Relaxed structures from a DFT study of these cases:
- a C vacancy near the interface of SiO2 on the polar faces of 4H-SiC
- a C vacancy with 4 N in place of 4 Si beside it near the interface of SiO2 on the polar faces of 4H-SiC

They can include metastable forms and reference structures, such as a clean host or a free molecule. Learned potentials proposed many of the starting structures, and made any amorphous part.

A periodic cell (C90H8N4O63Si116, charge +1, net moment 1 μB), relaxed in r2SCAN:
281
Lattice="11.0972 0 0 -0.4268 11.089 0 -0.8096 0.6209 25.9901" pbc="T T T"
C 4.051 4.642 0.501
C 4.924 1.638 0.633
C 3.161 7.637 0.62
C 7.948 1.047 0.734
C 1.869 2.389 0.748
C 0.958 5.309 0.722
C 6.147 6.872 0.699
C 8.266 9.034 0.7
C 2.305 10.57 0.749
C 10.835 0.119 0.758
C 9.995 3.056 0.78
C 7.02 3.899 0.774
C 9.172 6.075 0.815
C 0.172 8.299 0.805
C 5.296 9.821 0.775
Si 3.614 2.904 1.21
Si 2.742 5.865 1.153
Si 6.583 2.182 1.334
Si 5.725 5.139 1.284
Si 7.841 7.33 1.349
Si 4.867 8.093 1.324
Si 1.886 8.829 1.333
Si 7.025 10.326 1.261
Si 4.025 11.048 1.342
Si 1.442 0.668 1.364
Si 0.586 3.585 1.369
Si 8.724 4.324 1.384
Si -0.237 6.594 1.432
Si 9.97 9.508 1.374
Si 9.62 1.372 1.491
C 3.601 2.906 3.145
C 2.736 5.861 3.112
C 6.582 2.16 3.229
C 5.715 5.122 3.193
C 7.862 7.33 3.241
C 4.869 8.084 3.219
C 1.895 8.818 3.23
C 7.025 10.317 3.193
C 4.028 11.041 3.228
C 1.447 0.674 3.251
C 9.585 1.395 3.337
C 0.593 3.614 3.252
C 8.719 4.364 3.264
C -0.234 6.583 3.291
C 9.986 9.53 3.265
Si 6.166 0.436 3.838
Si 3.166 1.177 3.816
Si 5.293 3.396 3.815
Si 2.313 4.145 3.78
Si 7.425 5.604 3.85
Si 4.434 6.354 3.814
Si 1.484 7.088 3.847
Si 6.58 8.582 3.842
Si 0.193 1.901 3.922
Si 8.284 2.642 3.888
Si 10.427 4.855 3.888
Si 9.569 7.813 3.893
Si 3.596 9.316 3.857
Si 0.606 10.031 3.877
Si 8.713 10.758 3.906
C 6.173 0.427 5.744
C 3.167 1.161 5.717
C 5.284 3.385 5.73
C 2.307 4.151 5.675
C 7.429 5.605 5.748
C 4.443 6.362 5.729
C 0.184 1.899 5.815
C 8.277 2.64 5.789
C 10.418 4.865 5.773
C 1.482 7.098 5.755
C 9.572 7.816 5.784
C 6.58 8.581 5.761
C 3.604 9.322 5.772
C 0.611 10.03 5.78
C 8.709 10.762 5.804
Si 6.56 2.145 6.342
Si 3.55 2.889 6.264
Si 5.718 5.121 6.334
Si 4.046 11.051 6.334
Si 1.478 0.658 6.4
Si 9.556 1.4 6.415
Si 0.617 3.649 6.371
Si 8.708 4.372 6.386
Si 2.743 5.859 6.357
Si -0.225 6.591 6.384
Si 7.855 7.335 6.376
Si 4.876 8.085 6.389
Si 1.907 8.82 6.413
Si 10.004 9.537 6.414
Si 7.006 10.29 6.422
N 3.437 2.918 7.997
C 0.627 3.65 8.244
C 5.678 5.088 8.224
C 1.523 0.673 8.292
C 9.536 1.402 8.313
C 6.407 2.068 8.307
C 8.686 4.34 8.272
C 2.765 5.826 8.264
C -0.204 6.599 8.267
C 7.846 7.335 8.26
C 4.874 8.105 8.307
C 1.959 8.846 8.323
C 10.015 9.551 8.304
C 4.147 11.212 8.283
C 7.001 10.299 8.363
C 5.193 1.366 8.652
Si 3.971 4.441 8.664
Si 1.921 2.425 8.871
Si 10.034 3.123 8.875
Si 6.928 3.884 8.9
Si 1.067 5.349 8.93
Si 9.16 6.126 8.853
Si 6.142 6.835 8.917
Si 0.22 8.331 8.927
Si 8.299 9.055 8.932
Si -0.64 11.28 8.94
Si 7.831 0.929 9.01
Si 3.193 7.545 8.956
Si 5.302 9.818 9.014
Si 2.429 10.597 8.999
N 3.904 3.883 10.257
N 7.059 4.117 10.61
C 1.812 2.386 10.694
C 10.042 3.126 10.729
C 9.193 6.162 10.704
C 1.088 5.354 10.849
C 6.183 6.879 10.814
C 0.215 8.328 10.813
C 8.269 9.104 10.825
C -0.593 11.283 10.821
C 3.204 7.538 10.87
C 2.57 10.513 10.932
C 7.825 1.043 11.013
C 5.141 9.862 10.97
Si 8.74 4.397 11.116
C 4.132 4.741 11.163
Si 1.627 0.722 11.435
Si -0.221 6.584 11.432
Si 7.906 7.334 11.431
Si 10.032 9.574 11.428
Si 9.685 1.459 11.528
Si 0.666 3.616 11.461
Si 5.933 5.147 11.49
Si 4.889 8.053 11.536
Si 1.931 8.799 11.47
Si 6.948 10.274 11.531
Si 2.712 5.889 11.648
N 3.988 10.713 11.61
C 6.926 1.748 11.868
C 8.746 4.337 12.839
C 6.701 2.119 13.2
C 4.022 10.909 13.177
C 1.519 0.681 13.266
C 5.908 5.068 13.325
C -0.257 6.539 13.328
C 7.931 7.271 13.32
C 1.883 8.781 13.33
C 10.033 9.564 13.283
C 0.61 3.62 13.402
C 7.043 10.252 13.379
C 9.65 1.45 13.476
C 2.782 5.886 13.511
C 4.944 8.027 13.456
C 3.61 2.936 13.732
Si 10.253 4.785 13.846
Si 6.129 0.343 13.883
Si 3.221 1.165 13.907
Si 8.451 2.885 13.925
Si 5.34 3.378 13.934
Si 7.698 5.434 13.873
Si 9.625 7.82 13.879
Si 0.64 10.054 13.895
Si 0.312 1.881 14.021
Si 4.587 6.271 13.989
Si 1.417 7.087 14.014
Si 6.686 8.497 14.023
Si 8.764 10.779 13.97
Si 2.291 4.153 14.125
Si 3.558 9.184 14.052
C 8.819 4.412 15.173
H 1.174 7.233 15.446
O 5.965 0.511 15.479
O 3.076 0.755 15.522
O 5.773 3.576 15.546
O 9.567 7.954 15.504
O 0.625 10.184 15.538
O 4.881 6.093 15.59
O 7.023 8.553 15.645
O 8.744 10.527 15.595
O 0.583 1.666 15.668
O 1.836 4.504 15.702
O 3.349 8.894 15.665
Si 1.628 0.476 16.209
Si 8.525 9.013 16.171
H 8.834 4.441 16.259
Si 5.262 4.79 16.501
Si 6.202 0.754 17.072
H 10.489 1.779 17.137
Si 2.428 5.062 17.103
O 2.543 6.674 17.103
Si 3.11 8.189 17.13
O 7.476 1.731 17.244
O 3.895 4.382 17.267
O 4.901 1.477 17.721
O 6.28 5.213 17.673
O 8.825 8.967 17.729
O 6.051 10.387 17.744
O 4.571 8.151 17.796
O 1.31 11.456 17.812
O 10.033 1.504 17.943
O 2.089 9.027 18.066
Si 8.608 2.116 18.345
O 1.576 4.568 18.384
O 8.708 3.74 18.489
Si 5.619 9.064 18.594
O 8.963 6.45 18.667
Si 8.435 7.963 18.935
Si 1.512 10.273 18.933
O 6.825 8.07 18.998
Si 4.572 2.192 19.147
O 3.008 2.554 19.315
Si 5.892 5.013 19.268
O 5.486 3.465 19.448
Si 8.709 5.046 19.457
O 0.088 10.007 19.639
O 8.146 1.412 19.733
Si 1.913 3.666 19.696
H 4.834 5.917 19.713
O 4.944 9.559 19.959
O 7.245 5.219 20.133
O 0.546 2.962 20.211
O 2.551 10.598 20.154
O 5.002 1.125 20.27
O 9.094 8.535 20.281
O 9.815 4.837 20.608
Si 4.098 10.729 20.655
Si -0.985 9.675 20.803
O 2.45 4.607 20.932
Si 8.658 1.139 21.239
Si -0.519 3.574 21.282
O 9.245 10.959 21.275
O 9.508 2.449 21.698
O 1.048 6.679 21.762
O -0.206 9.032 22.073
O 7.348 0.909 22.187
Si 1.634 5.225 22.194
O 4.531 10.635 22.215
O 0.381 4.203 22.501
Si 0.196 7.636 22.752
Si 5.621 11.511 23.049
O 9.956 6.81 23.202
O 2.5 5.496 23.538
O 5.207 1.561 23.803
O 8.807 4.476 24.103
O 1.138 7.915 24.05
O 4.13 3.709 24.227
O 9.743 2.044 24.313
O 5.068 6.003 24.311
O 3.93 8.2 24.268
O 6.671 8.253 24.28
O 2.374 10.129 24.327
O 8.705 10.378 24.333
O 6.158 10.666 24.31
O -0.013 11.259 24.328
O 2.612 1.6 24.361
Si 9.575 5.89 24.466
Si 3.673 5.179 24.605
Si 4.076 2.207 24.73
Si 5.311 7.525 24.815
Si 2.432 8.573 24.756
Si 7.31 9.677 24.831
Si 1.488 11.334 24.891
Si 9.617 11.638 24.878
Si 8.776 3.133 25.038
O 7.424 2.15 25.327
O -0.112 5.666 25.286
O 8.541 6.781 25.359
H 0.973 3.02 25.643
H 6.242 4.511 25.669
H -0.66 8.874 25.699
H 4.461 10.449 25.672

A periodic cell (C90H8N4O63Si116, charge +1, net moment 1 μB), relaxed in r2SCAN:
281
Lattice="11.0972 0 0 -0.4268 11.089 0 -0.8096 0.6209 25.9901" pbc="T T T"
C 4.051 4.64 0.529
C 4.929 1.638 0.671
C 6.147 6.869 0.732
C 3.16 7.636 0.65
C 8.267 9.037 0.726
C 10.843 0.123 0.791
C 7.952 1.052 0.766
C 1.875 2.391 0.791
C 10.002 3.06 0.813
C 7.023 3.9 0.811
C 0.964 5.311 0.758
C 9.178 6.078 0.844
C 0.176 8.298 0.837
C 5.296 9.823 0.813
C 2.309 10.571 0.787
Si 2.747 5.864 1.194
Si 3.619 2.904 1.253
Si 5.725 5.137 1.321
Si 7.027 10.329 1.292
Si 1.451 0.67 1.408
Si 6.586 2.185 1.375
Si 0.593 3.588 1.41
Si 8.729 4.327 1.417
Si 7.844 7.33 1.377
Si 4.867 8.091 1.359
Si 1.888 8.829 1.37
Si 9.975 9.51 1.401
Si 4.025 11.051 1.387
Si 9.626 1.374 1.521
Si -0.232 6.594 1.468
C 3.607 2.909 3.191
C 5.716 5.116 3.234
C 2.744 5.857 3.159
C 7.029 10.317 3.217
C 1.463 0.679 3.297
C 6.583 2.162 3.27
C 0.604 3.618 3.295
C 8.723 4.364 3.298
C -0.228 6.579 3.328
C 7.866 7.324 3.269
C 4.869 8.078 3.253
C 1.898 8.817 3.267
C 9.994 9.53 3.292
C 4.026 11.047 3.275
C 9.594 1.396 3.364
Si 2.325 4.141 3.842
Si 6.168 0.433 3.877
Si 3.178 1.195 3.888
Si 8.289 2.639 3.917
Si 5.291 3.393 3.875
Si 10.43 4.851 3.927
Si 7.424 5.598 3.888
Si 4.441 6.347 3.862
Si 1.491 7.085 3.885
Si 9.573 7.813 3.916
Si 6.583 8.579 3.865
Si 3.601 9.316 3.895
Si 0.614 10.038 3.914
Si 8.718 10.757 3.926
Si 0.204 1.903 3.954
C 2.322 4.146 5.749
C 6.175 0.416 5.769
C 3.186 1.198 5.81
C 0.198 1.901 5.84
C 8.285 2.63 5.81
C 5.286 3.377 5.798
C 10.419 4.854 5.82
C 7.423 5.592 5.796
C 4.451 6.345 5.787
C 1.488 7.093 5.793
C 9.575 7.816 5.803
C 6.584 8.572 5.774
C 3.609 9.317 5.8
C 0.622 10.047 5.819
C 8.716 10.758 5.815
Si 9.573 1.394 6.42
Si 6.569 2.128 6.385
Si 3.575 2.925 6.426
Si 0.628 3.639 6.416
Si 8.701 4.353 6.416
Si 5.716 5.095 6.415
Si 2.75 5.854 6.42
Si -0.226 6.59 6.4
Si 7.855 7.331 6.391
Si 4.883 8.077 6.414
Si 1.913 8.823 6.434
Si 10.008 9.54 6.427
Si 7.01 10.281 6.435
Si 4.051 11.046 6.399
Si 1.494 0.683 6.453
N 3.436 3.054 8.197
C 9.584 1.385 8.298
C 6.492 2.003 8.296
C 0.63 3.639 8.303
C 8.669 4.309 8.324
C 5.689 5.038 8.347
C 2.749 5.855 8.328
C -0.228 6.597 8.278
C 7.844 7.322 8.269
C 4.891 8.064 8.318
C 1.95 8.858 8.334
C 10.021 9.55 8.313
C 4.168 11.13 8.31
C 1.543 0.714 8.369
C 7.019 10.274 8.353
C 5.276 1.284 8.73
Si 9.138 6.111 8.85
Si 10.04 3.095 8.876
Si 6.928 3.736 8.891
Si 3.957 4.539 8.949
Si 1.034 5.364 8.936
Si 6.144 6.802 8.918
Si 0.212 8.331 8.927
Si 8.296 9.047 8.93
Si -0.626 11.283 8.933
Si 7.878 0.914 8.972
Si 1.971 2.468 8.955
Si 3.189 7.574 8.952
Si 5.303 9.796 8.999
Si 2.458 10.601 8.992
C 10.066 3.097 10.732
C 9.128 6.123 10.695
N 7.01 3.657 10.771
C 1.029 5.362 10.841
C 6.136 6.735 10.8
C 3.186 7.535 10.848
C 0.178 8.315 10.811
C 8.23 9.095 10.82
C -0.592 11.305 10.813
C 7.809 1.088 10.909
C 2.076 2.54 10.914
C 3.925 4.409 10.911
C 2.551 10.505 10.919
C 5.142 9.833 10.95
Si 8.765 4.347 11.114
Si 1.613 0.717 11.414
Si 5.711 4.974 11.398
Si -0.272 6.578 11.421
Si 7.842 7.303 11.418
Si 1.909 8.786 11.445
Si 10.007 9.573 11.417
Si 9.628 1.442 11.493
C 6.97 2.221 11.538
Si 0.619 3.648 11.481
Si 2.738 5.823 11.482
Si 4.874 8.02 11.508
Si 6.928 10.36 11.477
N 3.384 3.092 11.577
N 3.965 10.66 11.586
C 8.711 4.349 12.823
C 6.636 2.191 13.044
C 4.008 10.905 13.133
C 1.463 0.678 13.235
C 3.513 2.956 13.163
C 5.812 5.062 13.223
C -0.306 6.54 13.315
C 7.88 7.274 13.303
C 1.864 8.78 13.304
C 10.006 9.572 13.277
C 7.017 10.285 13.338
C 0.538 3.638 13.41
C 2.763 5.859 13.372
C 4.916 8.024 13.43
C 9.591 1.464 13.45
Si 5.308 3.37 13.733
Si 6.141 0.448 13.772
Si 3.176 1.138 13.757
Si 7.614 5.441 13.803
Si 8.347 2.883 13.863
Si 10.171 4.803 13.859
Si 4.538 6.267 13.915
Si 1.4 7.07 13.923
Si 9.582 7.826 13.859
Si 0.622 10.048 13.875
Si 8.723 10.792 13.943
Si 0.245 1.885 14
Si 2.22 4.195 14.017
Si 6.648 8.532 13.989
Si 3.546 9.188 14.02
C 8.679 4.409 15.146
O 5.971 0.618 15.386
O 3.061 1.042 15.412
O 5.393 3.465 15.386
H 1.234 7.14 15.37
O 4.828 6.054 15.516
O 9.54 7.963 15.483
O 0.729 10.24 15.509
O 0.527 1.681 15.645
O 1.979 4.438 15.638
O 7.001 8.583 15.612
O 3.336 8.927 15.642
O 8.733 10.547 15.569
Si 8.503 9.036 16.142
Si 1.661 0.568 16.156
H 8.653 4.438 16.231
Si 5.181 4.731 16.401
Si 6.177 0.786 16.995
H 10.429 1.7 17.089
Si 2.426 5.071 17.077
O 2.513 6.683 17.05
Si 3.084 8.204 17.097
O 7.44 1.772 17.231
O 3.89 4.426 17.322
O 6.317 5.059 17.495
O 6.016 10.4 17.641
O 4.869 1.481 17.672
O 8.832 8.999 17.694
O 4.539 8.162 17.777
O 1.383 11.494 17.752
O 9.993 1.452 17.915
O 2.048 9.03 18.026
Si 8.594 2.118 18.327
O 1.536 4.565 18.325
O 8.76 3.741 18.448
Si 5.618 9.086 18.529
O 8.989 6.472 18.624
Si 8.444 7.983 18.89
O 6.829 8.085 18.911
Si 1.52 10.301 18.889
Si 4.553 2.198 19.105
Si 5.905 4.986 19.11
O 2.991 2.576 19.281
O 5.482 3.462 19.397
Si 8.726 5.06 19.401
H 4.864 5.941 19.474
O 0.093 10.068 19.609
O 8.132 1.441 19.727
Si 1.889 3.685 19.66
O 4.993 9.601 19.911
O 7.232 5.233 20
O 2.575 10.592 20.102
O 4.99 1.146 20.235
O 0.522 2.986 20.177
O 9.1 8.562 20.234
O 9.788 4.853 20.595
Si 4.118 10.742 20.62
Si -0.979 9.699 20.773
O 2.427 4.635 20.888
Si 8.65 1.154 21.234
Si -0.534 3.592 21.266
O 9.238 10.972 21.253
O 9.505 2.461 21.694
O 1.055 6.693 21.769
O -0.206 9.034 22.038
O 7.343 0.922 22.186
Si 1.637 5.233 22.183
O 4.54 10.647 22.183
O 0.379 4.214 22.477
Si 0.202 7.654 22.755
Si 5.619 11.511 23.052
O 9.972 6.822 23.227
O 2.512 5.472 23.529
O 5.193 1.542 23.822
O 1.148 7.941 24.048
O 8.829 4.484 24.133
O 9.746 2.046 24.339
O 4.149 3.706 24.263
O 5.062 6.006 24.336
O 3.934 8.206 24.298
O 6.674 8.248 24.316
O 6.16 10.655 24.303
O 2.609 1.611 24.402
O 2.387 10.142 24.367
O 8.707 10.385 24.362
O -0.008 11.257 24.361
Si 9.594 5.901 24.496
Si 3.672 5.174 24.625
Si 4.081 2.203 24.765
Si 5.311 7.524 24.849
Si 2.436 8.582 24.785
Si 7.31 9.679 24.855
Si 1.491 11.341 24.931
Si 9.623 11.642 24.91
Si 8.785 3.14 25.069
O -0.093 5.681 25.316
O 7.426 2.161 25.357
O 8.558 6.788 25.388
H 0.981 3.021 25.685
H 6.242 4.51 25.706
H -0.653 8.867 25.732
H 4.453 10.455 25.71

A periodic cell (C90H8N4O63Si116, charge +1, net moment 1 μB), relaxed in r2SCAN:
281
Lattice="11.0972 0 0 -0.4268 11.089 0 -0.8096 0.6209 25.9901" pbc="T T T"
C 4.049 4.635 0.517
C 3.158 7.63 0.635
C 7.947 1.043 0.747
C 4.923 1.633 0.652
C 0.958 5.304 0.739
C 6.144 6.864 0.714
C 8.264 9.029 0.707
C 10.838 0.116 0.772
C 1.871 2.385 0.77
C 9.997 3.052 0.795
C 7.019 3.894 0.79
C 9.172 6.07 0.826
C 0.171 8.292 0.817
C 5.292 9.816 0.793
C 2.305 10.565 0.765
Si 3.614 2.899 1.231
Si 2.742 5.858 1.173
Si 5.723 5.132 1.301
Si 4.864 8.086 1.339
Si 1.885 8.823 1.346
Si 7.024 10.321 1.27
Si 1.446 0.664 1.383
Si 6.582 2.178 1.35
Si 0.588 3.581 1.388
Si 8.724 4.32 1.396
Si -0.237 6.588 1.446
Si 7.84 7.324 1.357
Si 9.97 9.503 1.381
Si 4.02 11.045 1.362
Si 9.621 1.366 1.502
C 2.739 5.853 3.139
C 6.58 2.156 3.247
C 3.603 2.904 3.169
C 5.714 5.114 3.213
C 4.866 8.075 3.235
C 1.894 8.812 3.244
C 7.025 10.31 3.198
C 1.456 0.673 3.273
C 9.588 1.389 3.346
C 0.598 3.612 3.275
C 8.718 4.358 3.277
C -0.234 6.575 3.306
C 7.862 7.321 3.251
C 9.989 9.525 3.273
C 4.022 11.04 3.252
Si 6.166 0.427 3.845
Si 5.289 3.39 3.844
Si 2.319 4.137 3.815
Si 4.437 6.344 3.839
Si 6.58 8.574 3.847
Si 3.171 1.188 3.856
Si 0.197 1.897 3.933
Si 8.285 2.635 3.894
Si 10.424 4.848 3.904
Si 7.423 5.595 3.867
Si 1.484 7.082 3.862
Si 9.569 7.808 3.899
Si 3.595 9.31 3.87
Si 0.608 10.031 3.89
Si 8.713 10.751 3.908
C 6.175 0.41 5.743
C 2.316 4.143 5.72
C 3.179 1.19 5.779
C 0.19 1.895 5.819
C 8.279 2.628 5.793
C 5.287 3.377 5.767
C 10.411 4.853 5.794
C 7.425 5.592 5.771
C 4.449 6.345 5.764
C 1.48 7.094 5.767
C 9.57 7.813 5.787
C 6.581 8.57 5.761
C 3.604 9.315 5.781
C 0.616 10.038 5.794
C 8.711 10.754 5.801
Si 6.564 2.122 6.337
Si 4.05 11.044 6.345
Si 1.484 0.669 6.422
Si 9.566 1.389 6.405
Si 3.571 2.922 6.383
Si 0.618 3.639 6.383
Si 8.697 4.354 6.402
Si 5.722 5.098 6.384
Si 2.741 5.857 6.386
Si -0.232 6.587 6.385
Si 7.854 7.327 6.378
Si 4.88 8.076 6.396
Si 1.904 8.819 6.419
Si 10.005 9.535 6.415
Si 7.009 10.276 6.419
N 3.47 3.018 8.16
C 1.537 0.698 8.326
C 9.557 1.389 8.287
C 6.422 2.014 8.278
C 0.624 3.641 8.255
C 8.664 4.304 8.311
C 5.699 5.043 8.3
C 2.74 5.856 8.278
C -0.229 6.592 8.261
C 7.841 7.322 8.257
C 4.878 8.084 8.304
C 1.948 8.856 8.322
C 10.015 9.548 8.301
C 7.008 10.279 8.348
C 4.153 11.193 8.285
C 5.241 1.302 8.679
Si 9.138 6.108 8.848
Si 1.944 2.454 8.89
Si 10.043 3.097 8.872
Si 6.926 3.756 8.917
Si 3.965 4.566 8.88
Si 1.035 5.358 8.923
Si 6.147 6.804 8.919
Si 3.181 7.564 8.95
Si 0.208 8.324 8.925
Si 8.296 9.04 8.929
Si -0.632 11.276 8.937
Si 7.873 0.899 8.996
Si 5.314 9.79 9.017
Si 2.433 10.591 9.009
C 10.093 3.088 10.723
C 9.137 6.114 10.688
C 2.105 2.539 10.792
N 7.018 3.658 10.775
C 3.925 4.388 10.783
C 1.036 5.353 10.824
C 6.136 6.711 10.795
C 3.189 7.507 10.842
C 0.187 8.307 10.802
C 8.233 9.086 10.811
C -0.568 11.302 10.812
C 7.808 1.089 10.918
C 2.569 10.495 10.925
C 5.14 9.827 10.952
N 3.515 2.975 11.106
Si 8.787 4.337 11.124
Si 1.662 0.736 11.437
Si 5.69 4.935 11.414
Si -0.258 6.566 11.423
Si 7.845 7.285 11.419
Si 10.018 9.567 11.414
Si 9.652 1.438 11.506
Si 0.669 3.634 11.483
Si 2.749 5.776 11.486
Si 4.877 7.998 11.512
Si 1.92 8.77 11.455
Si 6.936 10.346 11.49
C 6.979 2.217 11.578
N 3.976 10.659 11.592
C 8.742 4.332 12.827
C 6.658 2.188 13.087
C 5.812 5.028 13.237
C 4.027 10.902 13.153
C 1.512 0.67 13.26
C -0.282 6.524 13.31
C 7.893 7.256 13.296
C 1.877 8.763 13.306
C 10.012 9.553 13.263
C 7.029 10.272 13.34
C 0.589 3.612 13.41
C 2.787 5.811 13.379
C 4.926 8.008 13.42
C 9.621 1.447 13.452
Si 6.154 0.446 13.778
C 3.588 2.897 13.819
Si 7.629 5.416 13.802
Si 3.217 1.127 13.924
Si 8.377 2.869 13.877
Si 5.334 3.356 13.922
Si 10.217 4.778 13.858
Si 4.553 6.245 13.919
Si 1.433 7.037 13.925
Si 9.597 7.806 13.854
Si 0.624 10.028 13.877
Si 8.739 10.777 13.943
Si 0.287 1.865 14.008
Si 6.657 8.513 13.985
Si 3.561 9.182 14.024
Si 2.279 4.135 14.123
C 8.729 4.401 15.142
O 5.983 0.621 15.392
H 1.266 7.135 15.369
O 3.061 0.688 15.527
O 5.777 3.597 15.529
O 4.845 6.087 15.525
O 9.541 7.942 15.477
O 0.595 10.159 15.52
O 7.005 8.564 15.607
O 3.347 8.893 15.637
O 8.733 10.527 15.567
O 0.567 1.646 15.652
O 1.818 4.546 15.681
Si 8.507 9.015 16.14
Si 1.6 0.447 16.198
H 8.702 4.432 16.228
Si 5.244 4.81 16.465
Si 6.19 0.789 16.998
H 10.471 1.778 17.128
Si 2.416 5.084 17.087
O 2.53 6.694 17.098
Si 3.105 8.205 17.107
O 7.467 1.752 17.232
O 3.881 4.4 17.24
O 6.257 5.261 17.635
O 6.027 10.403 17.646
O 4.89 1.491 17.681
O 8.827 8.975 17.696
O 4.562 8.164 17.778
O 1.27 11.454 17.804
O 10.02 1.517 17.941
O 2.086 9.045 18.045
Si 8.593 2.129 18.338
O 1.567 4.59 18.371
O 8.693 3.754 18.482
Si 5.619 9.099 18.537
O 8.958 6.464 18.654
Si 8.43 7.98 18.908
Si 1.507 10.279 18.924
O 6.821 8.104 18.954
Si 4.564 2.215 19.103
Si 5.875 5.044 19.228
O 2.999 2.573 19.282
O 5.479 3.491 19.393
Si 8.693 5.063 19.444
O 0.094 10.003 19.649
O 8.138 1.425 19.73
Si 1.905 3.682 19.677
H 4.813 5.938 19.683
O 4.971 9.62 19.908
O 7.223 5.247 20.103
O 2.557 10.614 20.132
O 4.993 1.166 20.246
O 0.536 2.983 20.194
O 9.081 8.55 20.259
O 9.79 4.846 20.605
Si 4.107 10.763 20.621
Si -0.994 9.678 20.799
O 2.446 4.612 20.923
Si 8.656 1.148 21.233
Si -0.529 3.587 21.269
O 9.239 10.964 21.271
O 9.509 2.454 21.696
O 1.053 6.685 21.768
O -0.229 9.026 22.076
O 7.349 0.923 22.191
Si 1.633 5.225 22.19
O 4.535 10.655 22.184
O 0.374 4.211 22.49
Si 0.193 7.637 22.756
Si 5.621 11.512 23.043
O 9.962 6.801 23.214
O 2.498 5.482 23.541
O 5.202 1.547 23.819
O 8.811 4.473 24.119
O 1.135 7.92 24.055
O 4.135 3.702 24.245
O 9.744 2.039 24.324
O 5.062 5.996 24.324
O 3.929 8.196 24.282
O 6.671 8.241 24.297
O 2.379 10.127 24.346
O 8.704 10.375 24.346
O 6.155 10.652 24.297
O -0.012 11.25 24.342
O 2.609 1.599 24.38
Si 9.582 5.885 24.479
Si 3.668 5.171 24.614
Si 4.076 2.199 24.745
Si 5.308 7.518 24.828
Si 2.43 8.569 24.768
Si 7.306 9.672 24.835
Si 1.488 11.33 24.906
Si 9.618 11.634 24.889
Si 8.778 3.129 25.051
O 7.424 2.148 25.341
O -0.105 5.661 25.302
O 8.55 6.778 25.371
H 0.976 3.017 25.664
H 6.238 4.505 25.685
H -0.658 8.862 25.711
H 4.451 10.446 25.689
